Relaxed crystal structures

Ca3Bi2Ge3O12 (Ia-3d), relaxed in r2SCANh:
{"group": "Ia-3d", "cell": {"a": 12.947}, "sites": [["Ca", "24c", 0.125, 0, 0.25], ["Bi", "16a", 0, 0, 0], ["Ge", "24d", 0.375, 0, 0.25], ["O", "96h", 0.0368, 0.0602, 0.6651]]}

Ca12Bi7AlGe12O48 (R-3), relaxed in r2SCANh:
{"group": "R-3", "cell": {"a": 18.166, "c": 11.129}, "sites": [["Ca", "18f", 0.0014, 0.3767, 0.2474], ["Ca", "18f", 0.0023, 0.8794, 0.257], ["Bi", "3a", 0, 0, 0], ["Bi", "9d", 0.5, 0, 0.5], ["Bi", "9e", 0.5, 0, 0], ["Al", "3b", 0, 0, 0.5], ["Ge", "18f", 0.0407, 0.842, 0.5771], ["Ge", "18f", 0.0417, 0.2095, 0.0831], ["O", "18f", 0.0022, 0.103, 0.1303], ["O", "18f", 0.0061, 0.9163, 0.6046], ["O", "18f", 0.0245, 0.265, 0.3801], ["O", "18f", 0.0236, 0.747, 0.8806], ["O", "18f", 0.0482, 0.2249, 0.9269], ["O", "18f", 0.0494, 0.8259, 0.423], ["O", "18f", 0.0756, 0.5498, 0.8227], ["O", "18f", 0.0837, 0.5306, 0.3268]]}

Ca3Bi2Ge3O12 (Ia-3d), relaxed in r2SCAN:
{"group": "Ia-3d", "cell": {"a": 12.978}, "sites": [["Ca", "24c", 0.125, 0, 0.25], ["Bi", "16a", 0, 0, 0], ["Ge", "24d", 0.375, 0, 0.25], ["O", "96h", 0.0367, 0.0604, 0.6651]]}

Ca12Bi7Ge12AsO48 (R-3), relaxed in r2SCANh:
{"group": "R-3", "cell": {"a": 18.258, "c": 11.154}, "sites": [["Ca", "18f", 0.0002, 0.3752, 0.249], ["Ca", "18f", 0.0012, 0.8774, 0.2547], ["Bi", "3a", 0, 0, 0], ["Bi", "9d", 0.5, 0, 0.5], ["Bi", "9e", 0.5, 0, 0], ["Ge", "18f", 0.041, 0.8369, 0.5801], ["Ge", "18f", 0.0416, 0.2087, 0.0832], ["As", "3b", 0, 0, 0.5], ["O", "18f", 0.0024, 0.1026, 0.1281], ["O", "18f", 0.0036, 0.9073, 0.6155], ["O", "18f", 0.0243, 0.2701, 0.3795], ["O", "18f", 0.024, 0.7491, 0.8796], ["O", "18f", 0.0486, 0.2255, 0.9272], ["O", "18f", 0.0489, 0.8239, 0.425], ["O", "18f", 0.0769, 0.5502, 0.8241], ["O", "18f", 0.0807, 0.529, 0.3257]]}

TlCa12Bi7Ge12O48 (R-3), relaxed in r2SCANh:
{"group": "R-3", "cell": {"a": 18.276, "c": 11.189}, "sites": [["Tl", "3a", 0, 0, 0], ["Ca", "18f", 0.0001, 0.3751, 0.7494], ["Ca", "18f", 0.0007, 0.8764, 0.7526], ["Bi", "3b", 0, 0, 0.5], ["Bi", "9d", 0.5, 0, 0.5], ["Bi", "9e", 0.5, 0, 0], ["Ge", "18f", 0.0415, 0.8355, 0.0814], ["Ge", "18f", 0.0417, 0.2086, 0.5833], ["O", "18f", 0.0025, 0.1025, 0.6268], ["O", "18f", 0.0031, 0.9039, 0.1215], ["O", "18f", 0.0242, 0.2715, 0.879], ["O", "18f", 0.0241, 0.7496, 0.3792], ["O", "18f", 0.0487, 0.2257, 0.4276], ["O", "18f", 0.0489, 0.8236, 0.9263], ["O", "18f", 0.0772, 0.5503, 0.3247], ["O", "18f", 0.0793, 0.5282, 0.8255]]}

Ca12Bi7InGe12O48 (R-3), relaxed in r2SCANh:
{"group": "R-3", "cell": {"a": 18.251, "c": 11.17}, "sites": [["Ca", "18f", 0.0005, 0.3754, 0.2489], ["Ca", "18f", 0.0011, 0.877, 0.2536], ["Bi", "3a", 0, 0, 0], ["Bi", "9d", 0.5, 0, 0.5], ["Bi", "9e", 0.5, 0, 0], ["In", "3b", 0, 0, 0.5], ["Ge", "18f", 0.0413, 0.8371, 0.5804], ["Ge", "18f", 0.0417, 0.2088, 0.0832], ["O", "18f", 0.0024, 0.1026, 0.1278], ["O", "18f", 0.0041, 0.9073, 0.6165], ["O", "18f", 0.0243, 0.2699, 0.3791], ["O", "18f", 0.024, 0.7489, 0.8797], ["O", "18f", 0.0486, 0.2255, 0.9273], ["O", "18f", 0.049, 0.8241, 0.4254], ["O", "18f", 0.0768, 0.5502, 0.8241], ["O", "18f", 0.0803, 0.5287, 0.3259]]}

Ca12Bi7GaGe12O48 (R-3), relaxed in r2SCANh:
{"group": "R-3", "cell": {"a": 18.19, "c": 11.138}, "sites": [["Ca", "18f", 0.001, 0.3762, 0.2478], ["Ca", "18f", 0.002, 0.8789, 0.2564], ["Bi", "3a", 0, 0, 0], ["Bi", "9d", 0.5, 0, 0.5], ["Bi", "9e", 0.5, 0, 0], ["Ga", "3b", 0, 0, 0.5], ["Ge", "18f", 0.0408, 0.8406, 0.5779], ["Ge", "18f", 0.0417, 0.2093, 0.0831], ["O", "18f", 0.0023, 0.1029, 0.1296], ["O", "18f", 0.0053, 0.9137, 0.6083], ["O", "18f", 0.0244, 0.2664, 0.3799], ["O", "18f", 0.0237, 0.7475, 0.8803], ["O", "18f", 0.0483, 0.2251, 0.927], ["O", "18f", 0.0492, 0.8254, 0.4235], ["O", "18f", 0.0759, 0.5499, 0.8231], ["O", "18f", 0.0828, 0.5302, 0.3265]]}

Ca12Bi7Ge12SbO48 (R-3), relaxed in r2SCANh:
{"group": "R-3", "cell": {"a": 18.31, "c": 11.184}, "sites": [["Ca", "18f", 0.0003, 0.1248, 0.2516], ["Ca", "18f", 0, 0.3749, 0.7502], ["Bi", "3a", 0, 0, 0], ["Bi", "9d", 0.5, 0, 0.5], ["Bi", "9e", 0.5, 0, 0], ["Ge", "18f", 0.0414, 0.2072, 0.5823], ["Ge", "18f", 0.0416, 0.8333, 0.0833], ["Sb", "3b", 0, 0, 0.5], ["O", "18f", 0.0028, 0.1005, 0.6218], ["O", "18f", 0.0026, 0.9002, 0.1264], ["O", "18f", 0.0242, 0.274, 0.879], ["O", "18f", 0.0243, 0.7514, 0.3791], ["O", "18f", 0.0487, 0.2258, 0.4267], ["O", "18f", 0.0487, 0.823, 0.9275], ["O", "18f", 0.0776, 0.5272, 0.8249], ["O", "18f", 0.0786, 0.5507, 0.3252]]}

Ca12Bi7ScGe12O48 (R-3), relaxed in r2SCANh:
{"group": "R-3", "cell": {"a": 18.25, "c": 11.146}, "sites": [["Ca", "18f", 0.0005, 0.3754, 0.2487], ["Ca", "18f", 0.0013, 0.8773, 0.2547], ["Bi", "3a", 0, 0, 0], ["Bi", "9d", 0.5, 0, 0.5], ["Bi", "9e", 0.5, 0, 0], ["Sc", "3b", 0, 0, 0.5], ["Ge", "18f", 0.041, 0.8376, 0.5799], ["Ge", "18f", 0.0416, 0.2087, 0.0832], ["O", "18f", 0.0024, 0.1026, 0.1286], ["O", "18f", 0.0045, 0.9088, 0.6124], ["O", "18f", 0.0243, 0.2693, 0.3792], ["O", "18f", 0.0239, 0.7488, 0.8799], ["O", "18f", 0.0485, 0.2252, 0.927], ["O", "18f", 0.0489, 0.824, 0.4248], ["O", "18f", 0.0768, 0.5502, 0.8239], ["O", "18f", 0.081, 0.5292, 0.326]]}

Ca12Bi8Ge11SiO48 (I-4), relaxed in r2SCANh:
{"group": "I-4", "cell": {"a": 12.934, "c": 12.917}, "sites": [["Ca", "4e", 0, 0, 0.2496], ["Ca", "4f", 0, 0.5, 0.5032], ["Ca", "8g", 0.1248, 0.2494, 0.1238], ["Ca", "8g", 0.1251, 0.751, 0.625], ["Bi", "8g", 0.0003, 0.2523, 0.8727], ["Bi", "8g", 0.0006, 0.7495, 0.3745], ["Ge", "2a", 0, 0, 0], ["Ge", "2b", 0, 0, 0.5], ["Ge", "2c", 0, 0.5, 0.25], ["Ge", "8g", 0.1249, 0.2504, 0.6245], ["Ge", "8g", 0.1251, 0.7498, 0.124], ["Si", "2d", 0, 0.5, 0.75], ["O", "8g", 0.0357, 0.311, 0.5406], ["O", "8g", 0.0372, 0.189, 0.7093], ["O", "8g", 0.0373, 0.6893, 0.0387], ["O", "8g", 0.0365, 0.81, 0.2088], ["O", "8g", 0.0568, 0.4189, 0.8302], ["O", "8g", 0.0582, 0.9133, 0.9117], ["O", "8g", 0.0599, 0.0853, 0.4117], ["O", "8g", 0.0608, 0.5845, 0.3385], ["O", "8g", 0.1649, 0.2138, 0.935], ["O", "8g", 0.1646, 0.2871, 0.3154], ["O", "8g", 0.1654, 0.7875, 0.4363], ["O", "8g", 0.1659, 0.7142, 0.8149]]}

Ca12Bi7Ge12SbO48 (R3), no spin, relaxed in r2SCANh:
{"group": "R3", "cell": {"a": 18.368, "c": 11.1}, "sites": [["Ca", "9b", -0.0036, 0.1223, 0.2516], ["Ca", "9b", 0.9967, 0.8725, 0.7471], ["Ca", "9b", -0.0002, 0.3786, 0.7567], ["Ca", "9b", -0.0017, 0.6254, 0.255], ["Bi", "3a", 0, 0, -0.0064], ["Bi", "9b", 0.4958, -0.0038, 0.4981], ["Bi", "9b", 0.4988, -0.0052, 0.0057], ["Ge", "9b", 0.0361, 0.1984, 0.5791], ["Ge", "9b", 0.9552, 0.7831, 0.4176], ["Ge", "9b", 0.0398, 0.8356, 0.0847], ["Ge", "9b", 0.9577, 0.1694, 0.9183], ["Sb", "3a", 0, 0, 0.4955], ["O", "9b", 0.0001, 0.0901, 0.6145], ["O", "9b", 0.9969, 0.8877, 0.3757], ["O", "9b", 0.0037, 0.906, 0.1222], ["O", "9b", 0.9988, 0.1061, 0.8687], ["O", "9b", 0.0213, 0.278, 0.8859], ["O", "9b", 0.9715, 0.7304, 0.1273], ["O", "9b", 0.0212, 0.741, 0.3856], ["O", "9b", 0.9704, 0.2372, 0.6267], ["O", "9b", 0.039, 0.2185, 0.4242], ["O", "9b", 0.9445, 0.7658, 0.5755], ["O", "9b", 0.0476, 0.8225, 0.9288], ["O", "9b", 0.9506, 0.1764, 0.0764], ["O", "9b", 0.081, 0.5297, 0.8276], ["O", "9b", 0.9251, 0.4743, 0.1793], ["O", "9b", 0.0881, 0.5555, 0.318], ["O", "9b", 0.9315, 0.4564, 0.6721]]}
